Relaxed point defects in SBi4Te5 (R-3m)

Each is one defect in a periodic cell, named by the atoms that it adds and removes. Nearby atoms may have rearranged, and its site needn't be the most stable one. Unless it was free, the lattice is the bulk crystal's, which may come from another functional.

One S vacancy (Bi28S6Te35, charge +2), relaxed in r2SCAN+rVV10:
69
Lattice="-8.6465 -7.4881 0 2.1616 -11.2322 0 0 -2.496 20.6545" pbc="T T T"
S -2.211 -11.268 -0.002
S -4.28 -7.457 -0.001
S -0.053 -7.478 0.003
S -2.16 -3.789 0
Bi -2.156 -6.237 1.634
Bi -6.443 -13.742 1.677
Bi -2.161 -13.685 1.693
Bi -4.346 -10.006 1.685
Bi -6.419 -6.215 1.745
Bi 0.014 -2.527 1.737
Bi -0.05 -9.95 1.779
Te 0.002 -4.922 3.437
Te -6.492 -16.208 3.463
Te -4.338 -12.466 3.462
Te 0.001 -12.478 3.479
Te -6.477 -8.721 3.472
Te -2.154 -8.734 3.465
Te -4.357 -4.995 3.452
Te -6.468 -18.73 6.503
Te -4.313 -14.983 6.51
Te -6.469 -11.245 6.508
Te -2.143 -11.249 6.504
Te -4.304 -7.51 6.498
Te 0.023 -7.491 6.493
Te -2.159 -3.762 6.503
Bi -4.312 -17.467 8.256
Bi -6.481 -13.725 8.269
Bi -2.161 -13.727 8.263
Bi -4.314 -9.988 8.262
Bi 0.008 -9.989 8.257
Bi -2.151 -6.243 8.256
Bi 0.012 -2.493 8.255
Te -6.479 -16.227 10.329
Te -2.162 -16.223 10.327
Te -4.324 -12.477 10.327
Te 0.003 -12.473 10.331
Te -6.489 -8.741 10.324
Te -2.16 -8.735 10.328
Te -0.006 -4.986 10.326
Bi -6.497 -18.721 12.401
Bi -4.334 -14.971 12.397
Bi -6.493 -11.226 12.398
Bi -2.171 -11.226 12.393
Bi -4.324 -7.486 12.391
Bi -0.004 -7.489 12.386
Bi -2.174 -3.748 12.399
Te -4.342 -9.963 14.149
Te -0.017 -9.967 14.146
Te -2.173 -6.231 14.144
Te -4.325 -17.449 14.15
Te -6.508 -13.723 14.16
Te -2.182 -13.704 14.156
Te -0.017 -2.485 14.151
Te -6.489 -16.295 17.213
Te -2.132 -16.223 17.201
Te -4.333 -12.485 17.185
Te -0.009 -12.498 17.178
Te -2.153 -8.753 17.191
Te -6.49 -8.739 17.171
Te 0.001 -5.008 17.185
Bi -6.507 -18.69 18.911
Bi -0.069 -15.008 18.909
Bi -6.439 -11.275 18.872
Bi -4.332 -14.983 19.017
Bi -2.145 -11.215 18.963
Bi -4.333 -7.535 18.958
Bi -0.048 -7.478 18.972
S -6.437 -13.736 20.646
S -4.324 -17.422 20.652

One S vacancy (Bi28S6Te35, charge +1, atomic moments summing to 0.5 μB), relaxed in r2SCAN+rVV10:
69
Lattice="-8.6465 -7.4881 0 2.1616 -11.2322 0 0 -2.496 20.6545" pbc="T T T"
S -4.313 -14.936 0
S -2.206 -11.244 0.002
S -0.034 -7.468 -0.002
Bi -6.457 -13.727 1.679
Bi -2.161 -13.702 1.682
Bi -4.334 -9.997 1.682
Bi -0.012 -9.98 1.727
Bi -6.473 -6.242 1.683
Bi -2.159 -6.234 1.652
Bi 0.018 -2.477 1.659
Te -6.489 -16.227 3.435
Te 0.019 -12.478 3.441
Te -6.507 -8.714 3.435
Te -2.157 -8.733 3.442
Te -4.366 -4.992 3.419
Te -0.004 -4.922 3.404
Te -4.334 -12.467 3.458
Te -6.467 -18.732 6.502
Te -4.31 -14.986 6.507
Te -2.141 -11.251 6.499
Te -6.473 -11.242 6.503
Te -4.303 -7.505 6.49
Te 0.023 -7.492 6.49
Te -2.153 -3.762 6.504
Bi -4.31 -17.471 8.254
Bi -6.479 -13.724 8.263
Bi -2.159 -13.725 8.261
Bi -4.316 -9.985 8.254
Bi 0.01 -9.984 8.251
Bi -2.151 -6.242 8.256
Bi 0.007 -2.492 8.257
Te -6.48 -16.226 10.328
Te -2.162 -16.223 10.327
Te -4.325 -12.475 10.325
Te -0.001 -12.475 10.331
Te -6.484 -8.74 10.324
Te -2.16 -8.74 10.329
Te -0.005 -4.988 10.327
Bi -6.493 -18.722 12.397
Bi -4.334 -14.973 12.399
Bi -6.495 -11.23 12.403
Bi -2.17 -11.23 12.401
Bi -4.326 -7.49 12.393
Bi -0.006 -7.49 12.391
Bi -2.175 -3.744 12.401
Te -4.332 -17.453 14.149
Te -2.175 -6.229 14.148
Te -6.509 -13.722 14.164
Te -2.182 -13.711 14.166
Te -4.345 -9.964 14.155
Te -0.013 -9.973 14.151
Te -0.018 -2.482 14.152
Te -6.485 -16.295 17.246
Te -2.124 -16.226 17.233
Te -4.332 -12.485 17.209
Te 0.018 -12.505 17.215
Te -2.157 -8.751 17.192
Te -6.506 -8.738 17.211
Te 0.001 -4.99 17.216
Bi -6.477 -11.238 18.925
Bi -6.509 -18.74 18.99
Bi -4.33 -14.985 19
Bi -0.015 -14.978 18.968
Bi -2.156 -11.221 18.968
Bi -4.329 -7.516 18.969
Bi -0.033 -7.492 18.971
S -4.283 -9.974 20.649
S -6.454 -13.748 20.652
S -2.174 -6.28 20.65

One Te vacancy (Bi28S7Te34, charge +2), relaxed in r2SCAN+rVV10:
69
Lattice="-8.6465 -7.4881 0 2.1616 -11.2322 0 0 -2.496 20.6545" pbc="T T T"
Bi -6.476 -13.735 1.679
Bi -2.155 -13.73 1.675
Bi -4.325 -9.984 1.679
Bi 0.003 -9.985 1.662
Bi -6.485 -6.242 1.666
Bi -2.159 -6.241 1.666
Bi -0.001 -2.495 1.667
Te -6.493 -16.25 3.436
Te -4.328 -12.474 3.437
Te 0.008 -12.453 3.432
Te -6.524 -8.712 3.437
Te -2.171 -8.724 3.424
Te -4.326 -4.982 3.423
Te -0.013 -4.987 3.42
Te -4.26 -15.035 6.489
Te -6.516 -11.264 6.476
Te -2.14 -11.2 6.507
Te 0.052 -7.571 6.468
Te -4.379 -7.498 6.467
Te -2.105 -3.7 6.46
Bi -2.145 -6.247 8.073
Bi -6.435 -13.782 8.179
Bi -2.127 -13.68 8.203
Bi -4.374 -9.999 8.204
Bi -4.169 -17.382 8.401
Bi -0.145 -9.908 8.439
Bi 0.031 -2.672 8.379
Te -2.148 -8.703 10.245
Te -4.318 -5.047 10.24
Te -0.018 -4.967 10.217
Te -4.324 -12.489 10.327
Te -6.489 -16.188 10.359
Te -0.008 -12.506 10.358
Te -6.451 -8.746 10.385
Bi -6.487 -18.713 12.403
Bi -4.349 -14.956 12.41
Bi -2.177 -11.267 12.383
Bi -6.446 -11.228 12.402
Bi -2.112 -3.698 12.524
Bi 0.01 -7.553 12.555
Bi -4.39 -7.468 12.557
Te -4.38 -17.435 14.213
Te -6.472 -13.726 14.191
Te -2.168 -13.699 14.17
Te -4.333 -10.002 14.18
Te -0.031 -10.009 14.21
Te -2.168 -6.22 14.234
Te 0.017 -2.462 14.194
Te -6.491 -16.24 17.186
Te -2.154 -16.246 17.181
Te -4.312 -12.497 17.19
Te 0.002 -12.499 17.189
Te -6.478 -8.756 17.188
Te -2.162 -8.75 17.193
Te 0.011 -5.003 17.188
Bi -6.5 -18.727 18.948
Bi -4.338 -14.984 18.944
Bi -0.009 -14.99 18.939
Bi -6.488 -11.237 18.946
Bi -4.331 -7.495 18.947
Bi -0.01 -7.496 18.948
Bi -2.173 -11.24 18.95
S -4.328 -17.47 20.632
S -6.473 -13.749 20.63
S -2.184 -13.729 20.629
S -4.319 -9.992 20.628
S 0.004 -9.978 20.621
S -2.168 -6.245 20.629
S 0.001 -2.496 20.625

One Te vacancy (Bi28S7Te34, charge -2), loosely relaxed in r2SCAN+rVV10:
69
Lattice="-8.6465 -7.4881 0 2.1616 -11.2322 0 0 -2.496 20.6545" pbc="T T T"
S -2.295 -11.308 0.001
S -4.265 -7.577 0.011
S 0.104 -7.519 0.073
S -2.163 -3.73 0.052
Bi -2.185 -13.58 1.749
Bi -4.398 -9.995 1.731
Bi -2.219 -6.155 1.721
Bi -6.626 -5.955 1.711
Bi -0.002 -2.451 1.763
Bi 0.151 -9.625 1.942
Bi -6.626 -14.453 1.994
Te -6.533 -8.573 3.429
Te -0.014 -5.036 3.434
Te -4.436 -4.945 3.426
Te -4.415 -12.536 3.488
Te 0.033 -12.357 3.498
Te -2.219 -8.668 3.463
Te -4.316 -15.02 6.446
Te -6.459 -11.253 6.433
Te -2.14 -11.252 6.441
Te 0.046 -7.523 6.441
Te -2.138 -3.763 6.417
Te -6.46 -18.712 6.45
Te -4.304 -7.509 6.461
Bi -4.316 -17.474 8.226
Bi -6.468 -13.732 8.2
Bi -2.144 -13.731 8.194
Bi -4.309 -9.994 8.205
Bi 0.006 -9.989 8.207
Bi -2.144 -6.233 8.19
Bi 0.013 -2.509 8.186
Te -6.476 -16.226 10.298
Te -4.305 -12.491 10.283
Te 0.002 -12.499 10.287
Te -6.478 -8.753 10.29
Te -2.154 -8.734 10.294
Te -4.3 -4.997 10.292
Te 0.016 -4.998 10.281
Bi -6.482 -18.725 12.365
Bi -4.312 -14.979 12.372
Bi -6.479 -11.236 12.366
Bi -2.154 -11.238 12.359
Bi -4.318 -7.496 12.371
Bi 0.001 -7.498 12.39
Bi -2.15 -3.752 12.372
Te -4.334 -17.463 14.123
Te -6.487 -13.718 14.138
Te -2.155 -13.718 14.128
Te -4.326 -9.978 14.126
Te -0.009 -9.988 14.132
Te -2.172 -6.236 14.142
Te 0.006 -2.488 14.131
Te -2.134 -16.251 17.237
Te -6.517 -16.249 17.213
Te -4.283 -12.486 17.192
Te 0.027 -12.526 17.224
Te -6.418 -8.763 17.223
Te -2.107 -8.768 17.234
Te 0.012 -5.017 17.266
Bi -6.456 -18.762 18.899
Bi -4.332 -14.94 19.008
Bi -0.009 -14.941 19.028
Bi -2.275 -11.21 19.014
Bi 0.024 -7.473 19.017
Bi -4.335 -7.448 19.024
Bi -6.502 -11.257 19.089
S -4.189 -17.426 20.565
S -8.608 -10.07 20.598
S -6.473 -13.684 20.65

One Te vacancy (Bi28S7Te34, charge -1, atomic moments summing to 0.7 μB), loosely relaxed in r2SCAN+rVV10:
69
Lattice="-8.6465 -7.4881 0 2.1616 -11.2322 0 0 -2.496 20.6545" pbc="T T T"
S -6.451 -11.361 0.045
S -4.363 -7.466 0.011
S -2.055 -11.171 0.056
Bi -6.511 -13.958 1.686
Bi -2.158 -13.691 1.681
Bi -4.343 -9.971 1.689
Bi 0.117 -9.859 1.701
Bi -2.212 -6.24 1.681
Bi -6.692 -6.056 1.701
Bi 0.009 -2.51 1.713
Te -4.386 -12.518 3.395
Te 0.028 -12.414 3.413
Te -2.125 -8.735 3.41
Te -6.52 -8.646 3.392
Te 0.018 -5.059 3.395
Te -4.414 -4.971 3.398
Te -6.461 -18.699 6.48
Te -4.322 -14.997 6.484
Te -6.461 -11.242 6.483
Te -2.142 -11.245 6.488
Te -4.301 -7.499 6.487
Te 0.05 -7.516 6.485
Te -2.139 -3.758 6.477
Bi -2.152 -13.726 8.241
Bi -4.312 -9.98 8.244
Bi -2.147 -6.238 8.242
Bi 0.013 -2.49 8.233
Bi -4.311 -17.466 8.255
Bi -6.472 -13.724 8.256
Bi 0.013 -9.984 8.256
Te -6.477 -16.223 10.332
Te -4.31 -12.475 10.333
Te 0.005 -12.487 10.33
Te -6.481 -8.739 10.332
Te -2.157 -8.733 10.334
Te -4.311 -4.991 10.329
Te 0.004 -4.983 10.327
Bi -6.485 -18.722 12.406
Bi -4.326 -14.969 12.416
Bi -6.487 -11.229 12.406
Bi -2.161 -11.233 12.413
Bi -4.324 -7.486 12.407
Bi -0.002 -7.492 12.414
Bi -2.161 -3.744 12.409
Te -4.336 -17.46 14.165
Te -6.495 -13.711 14.166
Te -2.172 -13.712 14.171
Te -4.332 -9.969 14.16
Te -0.005 -9.969 14.169
Te -2.167 -6.227 14.165
Te -0.009 -2.482 14.166
Te -6.455 -16.228 17.228
Te -2.136 -16.245 17.196
Te -4.327 -12.48 17.213
Te -0.016 -12.51 17.212
Te -6.465 -8.797 17.23
Te -2.148 -8.75 17.202
Te 0.038 -5.015 17.228
Bi -6.513 -18.755 18.913
Bi -4.301 -14.957 18.973
Bi -0.001 -14.989 18.968
Bi -6.496 -11.274 19.043
Bi -2.226 -11.201 18.998
Bi -4.331 -7.496 18.981
Bi -0.004 -7.501 18.974
S -4.276 -17.439 20.602
S -0.014 -10.009 20.613
S -2.172 -6.251 20.641
S -0.001 -2.523 20.616

One Bi vacancy (Bi27S7Te35, charge -3), relaxed in r2SCAN+rVV10:
69
Lattice="-8.6465 -7.4881 0 2.1616 -11.2322 0 0 -2.496 20.6545" pbc="T T T"
S -4.323 -14.964 0.01
S -6.494 -11.231 0.012
S -2.155 -11.236 0.011
S -4.313 -7.496 0.003
S 0.006 -7.495 0.012
S -2.146 -3.751 0.01
S -0.004 -0.004 0.012
Bi -6.474 -13.724 1.707
Bi -2.161 -13.73 1.72
Bi -4.292 -9.97 1.726
Bi 0.005 -9.972 1.714
Bi -6.471 -6.251 1.727
Bi -2.161 -6.226 1.73
Bi 0.023 -2.492 1.721
Te -6.484 -16.21 3.471
Te -4.329 -12.468 3.478
Te -0.004 -12.466 3.47
Te -6.475 -8.724 3.489
Te -2.159 -8.719 3.492
Te -4.333 -4.981 3.492
Te 0.004 -4.982 3.482
Te -6.479 -18.706 6.504
Te -4.362 -14.952 6.512
Te -2.169 -11.266 6.502
Te -4.294 -7.501 6.53
Te 0.084 -7.482 6.538
Te -2.128 -3.761 6.497
Te -6.48 -11.345 6.56
Bi -4.327 -17.356 8.194
Bi -2.252 -13.774 8.198
Bi -4.41 -10.05 8.201
Bi 0.01 -9.883 8.209
Bi -2.045 -6.292 8.197
Bi 0.096 -2.557 8.192
Te -6.495 -16.186 10.329
Te -4.351 -12.51 10.337
Te 0 -12.487 10.334
Te -6.478 -8.738 10.32
Te -2.162 -8.727 10.325
Te -4.322 -5.004 10.32
Te 0.056 -5.007 10.338
Bi -6.534 -18.634 12.283
Bi -2.218 -11.312 12.284
Bi -2.062 -3.753 12.27
Bi -4.3 -14.973 12.359
Bi -6.502 -11.217 12.375
Bi -4.33 -7.487 12.4
Bi -0.01 -7.503 12.371
Te -4.345 -17.46 14.135
Te -6.485 -13.72 14.131
Te -2.163 -13.718 14.117
Te -4.325 -9.97 14.14
Te -0.008 -9.972 14.126
Te -2.179 -6.218 14.134
Te -0.018 -2.48 14.121
Te -6.479 -16.242 17.199
Te -2.158 -16.238 17.201
Te -4.317 -12.496 17.201
Te 0.007 -12.497 17.197
Te -6.478 -8.75 17.203
Te -2.153 -8.749 17.203
Te 0.007 -5.009 17.2
Bi -6.497 -18.726 18.969
Bi -4.336 -14.99 18.966
Bi -0.006 -14.981 18.965
Bi -6.488 -11.241 18.965
Bi -2.17 -11.239 18.966
Bi -4.328 -7.498 18.966
Bi -0.006 -7.486 18.971

One Bi vacancy (Bi27S7Te35, charge -2, atomic moments summing to 0.6 μB), relaxed in r2SCAN+rVV10:
69
Lattice="-8.6465 -7.4881 0 2.1616 -11.2322 0 0 -2.496 20.6545" pbc="T T T"
S -4.323 -14.973 0.015
S -6.491 -11.236 0.016
S -2.154 -11.237 0.016
S 2.159 -11.231 0.016
S -4.316 -7.494 0.007
S 0.007 -7.492 0.015
S -2.151 -3.75 0.009
Bi -6.475 -13.724 1.711
Bi -2.159 -13.733 1.721
Bi -4.297 -9.975 1.721
Bi 0.004 -9.972 1.717
Bi -6.475 -6.247 1.739
Bi -2.164 -6.227 1.728
Bi 0.018 -2.493 1.714
Te -6.486 -16.21 3.478
Te -4.325 -12.47 3.476
Te -0.005 -12.467 3.466
Te -6.483 -8.739 3.486
Te -2.166 -8.72 3.482
Te -4.331 -4.984 3.494
Te 0 -4.981 3.475
Te -6.481 -18.712 6.495
Te -4.378 -14.927 6.533
Te -6.475 -11.35 6.532
Te -2.157 -11.25 6.507
Te -4.309 -7.526 6.527
Te -2.139 -3.765 6.487
Te 0.116 -7.443 6.566
Bi -4.331 -17.371 8.186
Bi -2.238 -13.771 8.195
Bi -4.392 -10.063 8.229
Bi 0.027 -9.879 8.219
Bi -2.064 -6.295 8.201
Bi 0.077 -2.565 8.187
Te -6.485 -16.178 10.323
Te -4.342 -12.511 10.344
Te 0.008 -12.479 10.322
Te -6.488 -8.732 10.307
Te -2.162 -8.733 10.321
Te -4.33 -5.004 10.312
Te 0.052 -5.001 10.317
Bi -6.533 -18.63 12.284
Bi -2.216 -11.307 12.299
Bi -2.068 -3.759 12.26
Bi -4.302 -14.974 12.368
Bi -6.498 -11.221 12.361
Bi -4.332 -7.491 12.393
Bi -0.002 -7.501 12.369
Te -4.338 -17.463 14.135
Te -6.483 -13.709 14.131
Te -2.161 -13.726 14.118
Te -4.33 -9.975 14.132
Te -0.004 -9.961 14.125
Te -2.175 -6.219 14.122
Te -0.023 -2.485 14.104
Te -6.477 -16.239 17.203
Te -2.158 -16.238 17.207
Te -4.315 -12.496 17.208
Te 0.006 -12.495 17.2
Te -6.481 -8.752 17.208
Te -2.152 -8.748 17.207
Te 0.009 -5.007 17.206
Bi -6.497 -18.725 18.971
Bi -4.335 -14.991 18.97
Bi -0.005 -14.98 18.968
Bi -6.488 -11.24 18.971
Bi -2.168 -11.238 18.97
Bi -4.329 -7.499 18.968
Bi -0.006 -7.489 18.973

One interstitial S atom (Bi28S8Te35, charge -2), relaxed in r2SCAN+rVV10:
71
Lattice="-8.6465 -7.4881 0 2.1616 -11.2322 0 0 -2.496 20.6545" pbc="T T T"
Bi -2.156 -13.709 1.604
Bi 0.005 -9.981 1.642
Bi -6.491 -6.237 1.597
Bi -2.146 -6.243 1.609
Bi -0.004 -2.491 1.647
Bi -6.478 -13.725 1.651
Bi -4.321 -9.974 1.657
Te -4.339 -4.978 3.318
Te -6.489 -16.23 3.395
Te -4.324 -12.464 3.41
Te -0.024 -12.464 3.401
Te -6.511 -8.711 3.396
Te -2.171 -8.707 3.405
Te -0.007 -4.983 3.404
Te -0.104 -7.5 6.515
Te -6.42 -18.651 6.583
Te -4.807 -14.728 6.576
Te -2.097 -11.309 6.563
Te -4.382 -8.065 6.574
S -4.279 -5.009 6.642
Te -1.627 -3.466 6.581
Te -6.446 -11.268 6.7
Bi -2.367 -6.178 8.049
Bi -4.133 -17.322 8.094
Bi -2.071 -13.933 8.077
Bi 0.004 -9.979 8.343
Bi -6.754 -13.7 8.435
Bi -4.224 -10.243 8.455
Bi 0.201 -2.28 8.462
Te -6.461 -16.278 10.41
Te -0.047 -12.495 10.374
Te -2.132 -8.688 10.389
Te -2.145 -16.204 10.523
Te -4.349 -12.691 10.476
Te -6.287 -8.649 10.496
Te -0.133 -4.869 10.495
Bi -6.487 -18.746 12.415
Bi -6.499 -11.219 12.391
Bi -2.204 -11.21 12.4
Bi 0.037 -7.458 12.431
Bi -4.317 -15.017 12.522
Bi -4.291 -7.452 12.531
Bi -2.188 -3.732 12.557
Te -0.015 -9.972 14.149
Te -6.509 -13.689 14.213
Te -4.323 -9.99 14.205
Te 0.024 -2.466 14.233
Te -4.356 -17.539 14.263
Te -2.228 -13.659 14.25
Te -2.107 -6.21 14.278
Te 0.001 -12.487 17.148
Te -6.487 -16.232 17.158
Te -2.173 -16.236 17.154
Te -4.334 -12.488 17.173
Te -6.475 -8.773 17.175
Te -2.153 -8.748 17.159
Te 0.013 -4.996 17.178
Bi -6.502 -18.722 18.902
Bi -4.341 -14.976 18.917
Bi -0.017 -14.971 18.906
Bi -6.498 -11.243 18.932
Bi -2.173 -11.239 18.91
Bi -4.332 -7.488 18.905
Bi -0.009 -7.491 18.914
S -4.33 -17.466 20.594
S -6.49 -13.738 20.622
S -2.171 -13.707 20.589
S 2.122 -13.735 20.598
S -4.307 -9.991 20.605
S 0.018 -9.991 20.592
S -2.168 -6.224 20.596

One interstitial S atom (Bi28S8Te35, charge -1, atomic moments summing to 0.6 μB), relaxed in r2SCAN+rVV10:
71
Lattice="-8.6465 -7.4881 0 2.1616 -11.2322 0 0 -2.496 20.6545" pbc="T T T"
Bi -6.479 -13.727 1.628
Bi -2.16 -13.717 1.595
Bi -4.319 -9.979 1.639
Bi -0.001 -9.981 1.609
Bi -6.488 -6.243 1.596
Bi -2.151 -6.243 1.596
Bi -0.005 -2.494 1.63
Te -4.332 -4.983 3.321
Te -6.504 -16.235 3.365
Te -4.324 -12.47 3.394
Te -0.023 -12.458 3.376
Te -6.509 -8.72 3.39
Te -2.161 -8.711 3.39
Te -0.011 -4.99 3.388
Te -4.847 -14.822 6.514
Te -6.438 -18.7 6.567
Te -2.075 -11.299 6.567
Te -4.353 -7.949 6.557
Te -0.031 -7.446 6.617
Te -1.73 -3.542 6.554
Te -6.413 -11.307 6.684
S -4.533 -4.845 6.719
Bi -2.362 -6.182 8.109
Bi -4.218 -17.402 8.201
Bi -1.99 -13.84 8.221
Bi -4.208 -10.189 8.414
Bi 0.028 -9.971 8.35
Bi 0.188 -2.361 8.396
Bi -6.648 -13.677 8.574
Te -6.456 -16.275 10.442
Te 0 -12.498 10.389
Te -2.127 -8.671 10.377
Te -0.147 -4.914 10.443
Te -2.154 -16.214 10.527
Te -4.294 -12.631 10.488
Te -6.332 -8.666 10.458
Bi -6.492 -11.226 12.417
Bi -2.163 -11.198 12.432
Bi -6.457 -18.746 12.471
Bi -4.313 -15.004 12.527
Bi -4.296 -7.464 12.51
Bi 0.026 -7.464 12.457
Bi -2.199 -3.736 12.551
Te -6.502 -13.687 14.221
Te -4.329 -9.998 14.198
Te 0.008 -9.965 14.185
Te 0.024 -2.483 14.237
Te -4.339 -17.518 14.267
Te -2.2 -13.657 14.253
Te -2.126 -6.223 14.264
Te -2.167 -16.234 17.143
Te 0.005 -12.491 17.138
Te -2.162 -8.751 17.145
Te -6.485 -16.233 17.15
Te -4.336 -12.494 17.157
Te -6.476 -8.769 17.162
Te 0.01 -5.001 17.166
Bi -6.503 -18.723 18.895
Bi -4.341 -14.978 18.906
Bi -0.015 -14.973 18.898
Bi -6.499 -11.242 18.917
Bi -2.177 -11.241 18.895
Bi -4.334 -7.489 18.893
Bi -0.014 -7.492 18.901
S -4.331 -17.468 20.582
S -6.492 -13.737 20.599
S -2.175 -13.716 20.572
S 2.133 -13.739 20.581
S -4.311 -9.994 20.584
S 0.011 -9.99 20.572
S -2.162 -6.227 20.581

One interstitial Te atom (Bi28S7Te36, charge -2), relaxed in r2SCAN+rVV10:
71
Lattice="-8.6465 -7.4881 0 2.1616 -11.2322 0 0 -2.496 20.6545" pbc="T T T"
Bi -6.365 -13.803 1.497
Bi -2.049 -6.3 1.548
Bi -2.073 -13.769 1.589
Bi -4.247 -9.98 1.637
Bi 0.066 -9.992 1.585
Bi -6.437 -6.305 1.615
Bi 0.126 -2.545 1.608
Te 0.183 -5.117 3.241
Te -6.458 -16.229 3.324
Te -4.31 -12.522 3.335
Te 0.083 -12.48 3.348
Te -4.245 -5.063 3.325
Te -6.435 -8.767 3.424
Te -2.084 -8.699 3.37
Bi -2.035 -13.814 5.934
Te -1.462 -4.147 5.913
Te -2.206 -10.8 6.447
Te -4.749 -15.148 6.451
Te -6.554 -18.7 6.705
Te -6.477 -11.18 6.737
Te -4.417 -7.426 6.691
Te -0.081 -7.505 6.811
Bi -2.333 -5.877 8.258
Bi -0.379 -2.523 8.285
Bi -4.399 -17.449 8.465
Bi -6.512 -13.664 8.454
Bi -4.372 -9.958 8.488
Bi -0.111 -9.959 8.493
Te -1.399 -14.162 8.662
Te -6.583 -8.75 10.439
Te -6.522 -16.201 10.515
Te -4.253 -12.499 10.496
Te -2.22 -8.647 10.511
Te -0.06 -4.967 10.47
Te 0.142 -12.314 10.847
Te -4.438 -5.239 10.82
Bi -6.405 -11.284 12.454
Bi -2.2 -11.142 12.546
Bi -0.049 -7.459 12.53
Bi -4.316 -14.985 12.621
Bi -2.174 -3.72 12.604
Bi -6.475 -18.687 12.69
Bi -4.425 -7.533 12.696
Te -6.571 -13.699 14.3
Te -2.162 -13.661 14.311
Te -0.035 -9.908 14.341
Te -2.189 -6.262 14.338
Te 0.031 -2.513 14.317
Te -4.41 -10.153 14.442
Te -4.241 -17.351 14.497
Te 0.075 -12.526 17.138
Te -6.406 -8.774 17.127
Te -2.092 -8.792 17.138
Te -6.421 -16.259 17.178
Te -2.075 -16.25 17.177
Te -4.276 -12.575 17.15
Te 0.039 -5.035 17.158
Bi -6.411 -18.779 18.876
Bi -4.25 -15.005 18.927
Bi 0.055 -15.012 18.924
Bi -6.427 -11.274 18.893
Bi -2.107 -11.286 18.875
Bi -4.278 -7.524 18.907
Bi 0.038 -7.526 18.886
S 0.042 -10.059 20.548
S -4.177 -17.598 20.572
S -2.143 -13.756 20.612
S -6.403 -13.698 20.585
S -4.275 -10.05 20.593
S -8.564 -10.025 20.613
S -2.105 -6.218 20.602

One interstitial Te atom (Bi28S7Te36, charge -1, atomic moments summing to 0.6 μB), relaxed in r2SCAN+rVV10:
71
Lattice="-8.6465 -7.4881 0 2.1616 -11.2322 0 0 -2.496 20.6545" pbc="T T T"
Bi -6.38 -13.795 1.519
Bi -2.083 -13.769 1.597
Bi -4.254 -9.982 1.638
Bi 0.054 -9.996 1.589
Bi -6.439 -6.301 1.623
Bi -2.061 -6.291 1.558
Bi 0.113 -2.54 1.617
Te -6.471 -16.233 3.329
Te -4.308 -12.517 3.348
Te -4.255 -5.051 3.346
Te 0.163 -5.103 3.26
Te 0.067 -12.484 3.361
Te -6.44 -8.764 3.424
Te -2.092 -8.698 3.366
Bi -2.05 -13.806 6.004
Te -1.511 -4.127 5.991
Te -4.743 -15.165 6.471
Te -2.192 -10.794 6.457
Te -6.545 -18.72 6.679
Te -6.466 -11.192 6.724
Te -4.392 -7.434 6.682
Te -0.057 -7.502 6.771
Bi -2.238 -6.003 8.27
Bi -0.227 -2.55 8.282
Bi -4.399 -17.476 8.451
Bi -6.491 -13.683 8.478
Bi -0.084 -9.961 8.48
Bi -4.356 -9.941 8.484
Te -1.492 -14.092 8.797
Te -6.575 -8.755 10.431
Te -6.519 -16.206 10.499
Te -4.288 -12.478 10.506
Te -2.206 -8.644 10.484
Te -0.046 -4.969 10.471
Te -4.428 -5.221 10.734
Te 0.152 -12.313 10.776
Bi -6.42 -11.285 12.459
Bi -2.186 -11.16 12.521
Bi -0.032 -7.462 12.538
Bi -4.318 -14.97 12.575
Bi -2.164 -3.72 12.594
Bi -6.456 -18.685 12.695
Bi -4.4 -7.545 12.67
Te -6.553 -13.699 14.298
Te -2.177 -13.662 14.284
Te -0.037 -9.921 14.323
Te -2.19 -6.248 14.316
Te 0.016 -2.504 14.316
Te -4.249 -17.361 14.445
Te -4.391 -10.107 14.402
Te -6.416 -8.775 17.139
Te -2.101 -8.79 17.149
Te -6.435 -16.262 17.173
Te -2.085 -16.253 17.174
Te -4.281 -12.56 17.156
Te 0.063 -12.529 17.151
Te 0.034 -5.032 17.167
Bi -6.424 -18.778 18.885
Bi -4.265 -15.007 18.922
Bi 0.048 -15.015 18.933
Bi -6.433 -11.275 18.904
Bi -2.115 -11.284 18.888
Bi -4.287 -7.521 18.913
Bi 0.034 -7.524 18.893
S -4.194 -17.576 20.571
S -2.155 -13.765 20.61
S -6.411 -13.703 20.584
S 0.035 -10.054 20.557
S -8.574 -10.024 20.61
S -4.281 -10.041 20.596
S -2.113 -6.223 20.601
